Relaxed structures: P63/mmc MoS2(0001) on Cm ScAl3N4(010) [wurtzite (11-20)]

13 cells of MoS2(0001) on 2 of ScAl3N4(010), with [2-750] along [001]; the film is strained by +2.0% and −2.3% in the plane and +0.7% along its normal. The learned potential PET-MAD placed the film on the substrate, for up to three pairs of terminations. DFT then relaxed up to 6 Å on each side of the interface, with the rest of the substrate held and the rest of the film rigid, and the same atoms of each slab alone.

The interface (72 Al, 52 Mo, 96 N, 104 S and 24 Sc atoms), relaxed in r2SCAN+rVV10:
348
Lattice="-11.1839 0 0 -5.5923 -10.1111 0 0 0 56" pbc="T T F"
Sc -8.468 -5.122 6.885
Sc -2.876 -5.122 6.885
N -6.631 -0.705 6.966
N -1.039 -0.705 6.966
N -12.135 -5.64 7.169
N -6.543 -5.64 7.169
N -8.405 -3.184 7.246
N -2.813 -3.184 7.246
Al -13.763 -9.981 7.336
Al -8.171 -9.981 7.336
N -13.919 -8.177 7.252
N -8.327 -8.177 7.252
Al -12.369 -2.451 7.37
Al -6.777 -2.451 7.37
Al -12.293 -7.402 7.463
Al -6.701 -7.402 7.463
N -9.457 -5.697 8.58
N -3.865 -5.697 8.58
Sc -11.158 -0.051 8.562
Sc -5.566 -0.051 8.562
Al -14.947 -7.564 8.707
Al -9.355 -7.564 8.707
Al -11.202 -5.015 8.659
Al -5.61 -5.015 8.659
N -11.183 -3.051 8.714
N -5.591 -3.051 8.714
Al -9.316 -2.51 8.702
Al -3.724 -2.51 8.702
N -9.179 -0.597 8.7
N -3.587 -0.597 8.7
N -11.178 -8.078 8.757
N -5.586 -8.078 8.757
Sc -8.412 -5.071 10.238
Sc -2.82 -5.071 10.238
N -6.603 -0.631 10.238
N -1.012 -0.631 10.238
Al -13.936 -10.076 10.306
Al -8.344 -10.076 10.306
N -13.956 -8.103 10.311
N -8.364 -8.103 10.311
Al -12.09 -7.496 10.348
Al -6.498 -7.496 10.348
N -12.001 -5.588 10.303
N -6.409 -5.588 10.303
N -8.4 -2.994 10.326
N -2.808 -2.994 10.326
Al -12.14 -2.508 10.331
Al -6.548 -2.508 10.331
N -11.182 -8.033 11.892
N -5.59 -8.033 11.892
Al -14.914 -7.567 11.892
Al -9.322 -7.567 11.892
N -9.426 -5.697 11.892
N -3.834 -5.697 11.892
Al -11.147 -5.003 11.892
Al -5.555 -5.003 11.892
N -11.145 -3.044 11.892
N -5.553 -3.044 11.892
Al -9.278 -2.43 11.892
Al -3.686 -2.43 11.892
N -9.187 -0.528 11.892
N -3.595 -0.528 11.892
Sc -11.183 -0.002 11.892
Sc -5.591 -0.002 11.892
Al -13.943 -10.059 13.493
Al -8.351 -10.059 13.493
N -13.941 -8.099 13.493
N -8.349 -8.099 13.493
Al -12.074 -7.486 13.493
Al -6.482 -7.486 13.493
N -11.983 -5.584 13.493
N -6.391 -5.584 13.493
Sc -13.979 -5.057 13.493
Sc -8.387 -5.057 13.493
N -8.386 -2.977 13.493
N -2.794 -2.977 13.493
Al -12.117 -2.511 13.493
Al -6.525 -2.511 13.493
N -6.63 -0.641 13.493
N -1.038 -0.641 13.493
N -11.182 -8.033 15.093
N -5.59 -8.033 15.093
Al -14.914 -7.567 15.093
Al -9.322 -7.567 15.093
N -9.426 -5.697 15.093
N -3.834 -5.697 15.093
Al -11.147 -5.003 15.093
Al -5.555 -5.003 15.093
N -11.145 -3.044 15.093
N -5.553 -3.044 15.093
Al -9.278 -2.43 15.093
Al -3.686 -2.43 15.093
N -9.187 -0.528 15.093
N -3.595 -0.528 15.093
Sc -11.183 -0.002 15.093
Sc -5.591 -0.002 15.093
Al -13.943 -10.059 16.694
Al -8.351 -10.059 16.694
N -13.941 -8.099 16.694
N -8.349 -8.099 16.694
Al -12.074 -7.486 16.694
Al -6.482 -7.486 16.694
N -11.983 -5.584 16.694
N -6.391 -5.584 16.694
Sc -13.979 -5.057 16.694
Sc -8.387 -5.057 16.694
N -8.386 -2.977 16.694
N -2.794 -2.977 16.694
Al -12.117 -2.511 16.694
Al -6.525 -2.511 16.694
N -6.63 -0.641 16.694
N -1.038 -0.641 16.694
N -11.182 -8.033 18.295
N -5.59 -8.033 18.295
Al -14.914 -7.567 18.295
Al -9.322 -7.567 18.295
N -9.426 -5.697 18.295
N -3.834 -5.697 18.295
Al -11.147 -5.003 18.295
Al -5.555 -5.003 18.295
N -11.145 -3.044 18.295
N -5.553 -3.044 18.295
Al -9.278 -2.43 18.295
Al -3.686 -2.43 18.295
N -9.187 -0.528 18.295
N -3.595 -0.528 18.295
Sc -11.183 -0.002 18.295
Sc -5.591 -0.002 18.295
Al -13.939 -10.057 19.894
Al -8.348 -10.06 19.896
N -13.95 -8.091 19.887
N -8.359 -8.092 19.885
Al -12.083 -7.501 19.879
Al -6.489 -7.502 19.878
N -11.989 -5.593 19.892
N -6.397 -5.594 19.892
Sc -13.986 -5.082 19.926
Sc -8.392 -5.079 19.922
N -8.378 -3.002 19.863
N -2.786 -3.004 19.862
Al -12.122 -2.497 19.879
Al -6.529 -2.497 19.881
N -6.609 -0.621 19.935
N -1.018 -0.622 19.933
N -5.613 -8.07 21.447
Al -9.361 -7.57 21.447
Al -3.699 -2.455 21.419
Al -9.292 -2.447 21.417
N -11.206 -8.063 21.451
Al -14.953 -7.575 21.458
Al -11.157 -5.009 21.483
Al -5.563 -5.017 21.486
N -11.165 -3.04 21.464
N -5.571 -3.047 21.463
N -3.607 -0.553 21.463
N -9.194 -0.547 21.463
N -9.421 -5.691 21.563
N -3.829 -5.697 21.565
Sc -11.197 -0.033 21.609
Sc -5.605 -0.032 21.611
N -2.799 -3.062 23.012
N -8.394 -3.038 23.013
Al -13.995 -10.075 23.107
Al -8.421 -10.083 23.114
N -13.981 -8.121 23.062
N -8.399 -8.124 23.052
Al -12.126 -7.567 23.062
Al -6.536 -7.58 23.057
N -12.001 -5.656 23.088
N -6.411 -5.679 23.076
Al -12.172 -2.51 23.075
Al -6.572 -2.525 23.078
Sc -13.981 -5.135 23.242
Sc -8.373 -5.104 23.224
N -6.683 -0.668 23.239
N -1.103 -0.656 23.232
Al -3.935 -2.378 24.292
Al -9.509 -2.334 24.301
Al -15.159 -7.588 24.444
Al -9.579 -7.52 24.379
N -11.199 -8.254 24.497
N -5.629 -8.259 24.498
Al -5.426 -5.008 24.492
Al -11.007 -4.92 24.467
N -5.538 -3.204 24.492
N -11.127 -3.12 24.506
N -9.395 -0.562 24.547
N -3.816 -0.614 24.543
N -9.462 -5.765 24.811
N -3.86 -5.827 24.843
Sc -5.71 -0.059 24.952
Sc -0.134 -0.067 24.951
S -15.009 -8.121 27.45
S -6.003 -5.783 27.442
S -9.876 -9.691 27.533
S -6.876 -8.934 27.488
S -12.015 -7.343 27.502
S -9.017 -6.61 27.517
S -2.963 -5.001 27.494
S -11.175 -4.28 27.512
S -8.155 -3.468 27.455
S -5.114 -2.664 27.507
S -2.136 -1.921 27.512
S -10.33 -1.137 27.501
S -7.268 -0.347 27.47
Mo -14.611 -9.934 29.017
Mo -5.573 -7.605 29
Mo -13.749 -6.814 29.044
Mo -7.732 -5.277 29.025
Mo -4.71 -4.491 29.029
Mo -9.879 -2.951 29.034
Mo -6.867 -2.166 29.032
Mo -11.606 -9.148 29.071
Mo -8.588 -8.388 29.078
Mo -10.733 -6.063 29.074
Mo -12.889 -3.72 29.082
Mo -3.855 -1.383 29.087
Mo -0.856 -0.613 29.075
S -9.879 -9.681 30.637
S -6.835 -8.896 30.605
S -15.041 -8.135 30.571
S -12.036 -7.349 30.626
S -8.991 -6.574 30.624
S -5.994 -5.808 30.566
S -3.003 -5.026 30.615
S -11.144 -4.245 30.621
S -8.147 -3.474 30.582
S -5.153 -2.703 30.61
S -2.125 -1.912 30.641
S -10.284 -1.135 30.594
S -7.305 -0.363 30.589
S -14.629 -9.918 33.709
S -11.618 -9.141 33.709
S -8.607 -8.363 33.709
S -5.596 -7.585 33.709
S -13.768 -6.807 33.709
S -10.757 -6.03 33.709
S -7.746 -5.252 33.709
S -4.735 -4.474 33.709
S -12.908 -3.696 33.709
S -9.897 -2.919 33.709
S -6.886 -2.141 33.709
S -3.875 -1.363 33.709
S -0.864 -0.585 33.709
Mo -9.889 -9.668 35.266
Mo -6.878 -8.89 35.266
Mo -15.05 -8.113 35.266
Mo -12.039 -7.335 35.266
Mo -9.028 -6.557 35.266
Mo -6.017 -5.779 35.266
Mo -3.006 -5.001 35.266
Mo -11.179 -4.224 35.266
Mo -8.168 -3.446 35.266
Mo -5.157 -2.668 35.266
Mo -2.146 -1.89 35.266
Mo -10.319 -1.113 35.266
Mo -7.307 -0.335 35.266
S -14.629 -9.92 36.824
S -11.618 -9.142 36.824
S -8.607 -8.364 36.824
S -5.596 -7.586 36.824
S -13.769 -6.808 36.824
S -10.758 -6.031 36.824
S -7.747 -5.253 36.824
S -4.735 -4.475 36.824
S -12.908 -3.697 36.824
S -9.897 -2.92 36.824
S -6.886 -2.142 36.824
S -3.875 -1.364 36.824
S -0.864 -0.586 36.824
S -9.897 -9.669 39.953
S -6.886 -8.891 39.953
S -15.059 -8.114 39.953
S -12.047 -7.336 39.953
S -9.036 -6.558 39.953
S -6.025 -5.78 39.953
S -3.014 -5.003 39.953
S -11.187 -4.225 39.953
S -8.176 -3.447 39.953
S -5.165 -2.669 39.953
S -2.154 -1.891 39.953
S -10.327 -1.114 39.953
S -7.316 -0.336 39.953
Mo -14.637 -9.92 41.51
Mo -11.626 -9.142 41.51
Mo -8.615 -8.364 41.51
Mo -5.604 -7.586 41.51
Mo -13.776 -6.809 41.51
Mo -10.765 -6.031 41.51
Mo -7.754 -5.253 41.51
Mo -4.743 -4.475 41.51
Mo -12.916 -3.698 41.51
Mo -9.905 -2.92 41.51
Mo -6.894 -2.142 41.51
Mo -3.883 -1.364 41.51
Mo -0.872 -0.586 41.51
S -9.895 -9.669 43.067
S -6.884 -8.891 43.067
S -15.057 -8.113 43.067
S -12.046 -7.336 43.067
S -9.035 -6.558 43.067
S -6.024 -5.78 43.067
S -3.013 -5.002 43.067
S -11.186 -4.224 43.067
S -8.175 -3.447 43.067
S -5.163 -2.669 43.067
S -2.152 -1.891 43.067
S -10.325 -1.113 43.067
S -7.314 -0.336 43.067
S -14.634 -9.926 46.12
S -11.623 -9.148 46.12
S -8.612 -8.37 46.12
S -5.601 -7.593 46.12
S -13.774 -6.815 46.12
S -10.763 -6.037 46.12
S -7.752 -5.259 46.12
S -4.74 -4.482 46.12
S -12.913 -3.704 46.12
S -9.902 -2.926 46.12
S -6.891 -2.148 46.12
S -3.88 -1.371 46.12
S -0.869 -0.593 46.12
Mo -9.894 -9.678 47.676
Mo -6.883 -8.9 47.676
Mo -15.055 -8.122 47.676
Mo -12.044 -7.344 47.676
Mo -9.033 -6.566 47.676
Mo -6.022 -5.789 47.676
Mo -3.011 -5.011 47.676
Mo -11.184 -4.233 47.676
Mo -8.173 -3.455 47.676
Mo -5.162 -2.678 47.676
Mo -2.151 -1.9 47.676
Mo -10.323 -1.122 47.676
Mo -7.312 -0.344 47.676
S -14.633 -9.929 49.233
S -11.622 -9.151 49.233
S -8.611 -8.373 49.233
S -5.599 -7.595 49.233
S -13.772 -6.817 49.233
S -10.761 -6.04 49.233
S -7.75 -5.262 49.233
S -4.739 -4.484 49.233
S -12.912 -3.706 49.233
S -9.901 -2.929 49.233
S -6.89 -2.151 49.233
S -3.879 -1.373 49.233
S -0.868 -0.595 49.233

The strained slab of P63/mmc MoS2(0001) alone (52 Mo and 104 S atoms), relaxed in r2SCAN+rVV10:
156
Lattice="-11.1839 0 0 -5.5923 -10.1111 0 0 0 35.84" pbc="T T F"
S -9.87 -9.682 7.076
S -6.86 -8.904 7.077
S -15.032 -8.126 7.076
S -12.021 -7.348 7.076
S -9.01 -6.571 7.076
S -5.999 -5.793 7.076
S -2.988 -5.016 7.076
S -11.161 -4.237 7.076
S -8.15 -3.46 7.076
S -5.139 -2.682 7.076
S -2.128 -1.904 7.077
S -10.301 -1.126 7.077
S -7.289 -0.349 7.076
Mo -14.612 -9.934 8.633
Mo -11.601 -9.157 8.633
Mo -8.59 -8.379 8.633
Mo -5.579 -7.601 8.633
Mo -13.751 -6.824 8.633
Mo -10.74 -6.045 8.633
Mo -7.729 -5.268 8.633
Mo -4.718 -4.49 8.633
Mo -12.891 -3.712 8.633
Mo -9.88 -2.934 8.633
Mo -6.869 -2.157 8.633
Mo -3.858 -1.379 8.633
Mo -0.847 -0.601 8.633
S -9.871 -9.683 10.189
S -6.86 -8.905 10.189
S -15.033 -8.127 10.188
S -12.022 -7.35 10.189
S -9.011 -6.572 10.189
S -6 -5.794 10.188
S -2.989 -5.016 10.189
S -11.162 -4.238 10.189
S -8.15 -3.461 10.188
S -5.139 -2.683 10.189
S -2.129 -1.905 10.189
S -10.302 -1.126 10.188
S -7.29 -0.349 10.188
S -14.603 -9.947 13.239
S -11.592 -9.169 13.239
S -8.581 -8.392 13.239
S -5.57 -7.614 13.239
S -13.743 -6.836 13.239
S -10.732 -6.058 13.239
S -7.721 -5.28 13.239
S -4.709 -4.503 13.239
S -12.882 -3.725 13.239
S -9.871 -2.947 13.239
S -6.86 -2.169 13.239
S -3.849 -1.391 13.239
S -0.838 -0.614 13.239
Mo -9.863 -9.697 14.796
Mo -6.852 -8.919 14.796
Mo -15.025 -8.141 14.796
Mo -12.014 -7.363 14.796
Mo -9.002 -6.585 14.796
Mo -5.992 -5.808 14.796
Mo -2.98 -5.03 14.796
Mo -11.153 -4.252 14.796
Mo -8.142 -3.474 14.796
Mo -5.131 -2.697 14.796
Mo -2.12 -1.919 14.796
Mo -10.293 -1.141 14.796
Mo -7.282 -0.363 14.796
S -14.603 -9.948 16.355
S -11.592 -9.17 16.355
S -8.581 -8.392 16.355
S -5.57 -7.615 16.355
S -13.743 -6.837 16.355
S -10.732 -6.059 16.355
S -7.721 -5.281 16.355
S -4.71 -4.503 16.355
S -12.883 -3.726 16.355
S -9.871 -2.948 16.355
S -6.86 -2.17 16.355
S -3.849 -1.392 16.355
S -0.838 -0.615 16.355
S -9.871 -9.698 19.484
S -6.86 -8.92 19.484
S -15.033 -8.142 19.484
S -12.022 -7.364 19.484
S -9.011 -6.587 19.484
S -6 -5.809 19.484
S -2.989 -5.031 19.484
S -11.161 -4.253 19.484
S -8.15 -3.475 19.484
S -5.139 -2.698 19.484
S -2.128 -1.92 19.484
S -10.301 -1.142 19.484
S -7.29 -0.364 19.484
Mo -14.611 -9.948 21.041
Mo -11.6 -9.171 21.041
Mo -8.589 -8.393 21.041
Mo -5.578 -7.615 21.041
Mo -13.751 -6.837 21.041
Mo -10.74 -6.059 21.041
Mo -7.729 -5.282 21.041
Mo -4.717 -4.504 21.041
Mo -12.89 -3.726 21.041
Mo -9.879 -2.948 21.041
Mo -6.868 -2.171 21.041
Mo -3.857 -1.393 21.041
Mo -0.846 -0.615 21.041
S -9.87 -9.697 22.598
S -6.858 -8.92 22.598
S -15.031 -8.142 22.598
S -12.02 -7.364 22.598
S -9.009 -6.586 22.598
S -5.998 -5.809 22.598
S -2.987 -5.031 22.598
S -11.16 -4.253 22.598
S -8.149 -3.475 22.598
S -5.138 -2.697 22.598
S -2.127 -1.92 22.598
S -10.3 -1.142 22.598
S -7.288 -0.364 22.598
S -14.608 -9.955 25.651
S -11.597 -9.177 25.651
S -8.586 -8.399 25.651
S -5.575 -7.621 25.651
S -13.748 -6.843 25.651
S -10.737 -6.066 25.651
S -7.726 -5.288 25.651
S -4.715 -4.51 25.651
S -12.888 -3.732 25.651
S -9.877 -2.955 25.651
S -6.865 -2.177 25.651
S -3.854 -1.399 25.651
S -0.843 -0.621 25.651
Mo -9.868 -9.706 27.207
Mo -6.857 -8.928 27.207
Mo -15.03 -8.151 27.207
Mo -12.019 -7.373 27.207
Mo -9.008 -6.595 27.207
Mo -5.996 -5.817 27.207
Mo -2.985 -5.039 27.207
Mo -11.158 -4.262 27.207
Mo -8.147 -3.484 27.207
Mo -5.136 -2.706 27.207
Mo -2.125 -1.928 27.207
Mo -10.298 -1.151 27.207
Mo -7.287 -0.373 27.207
S -14.607 -9.957 28.764
S -11.596 -9.179 28.764
S -8.585 -8.402 28.764
S -5.574 -7.624 28.764
S -13.747 -6.846 28.764
S -10.736 -6.068 28.764
S -7.724 -5.29 28.764
S -4.713 -4.513 28.764
S -12.886 -3.735 28.764
S -9.875 -2.957 28.764
S -6.864 -2.179 28.764
S -3.853 -1.401 28.764
S -0.842 -0.624 28.764
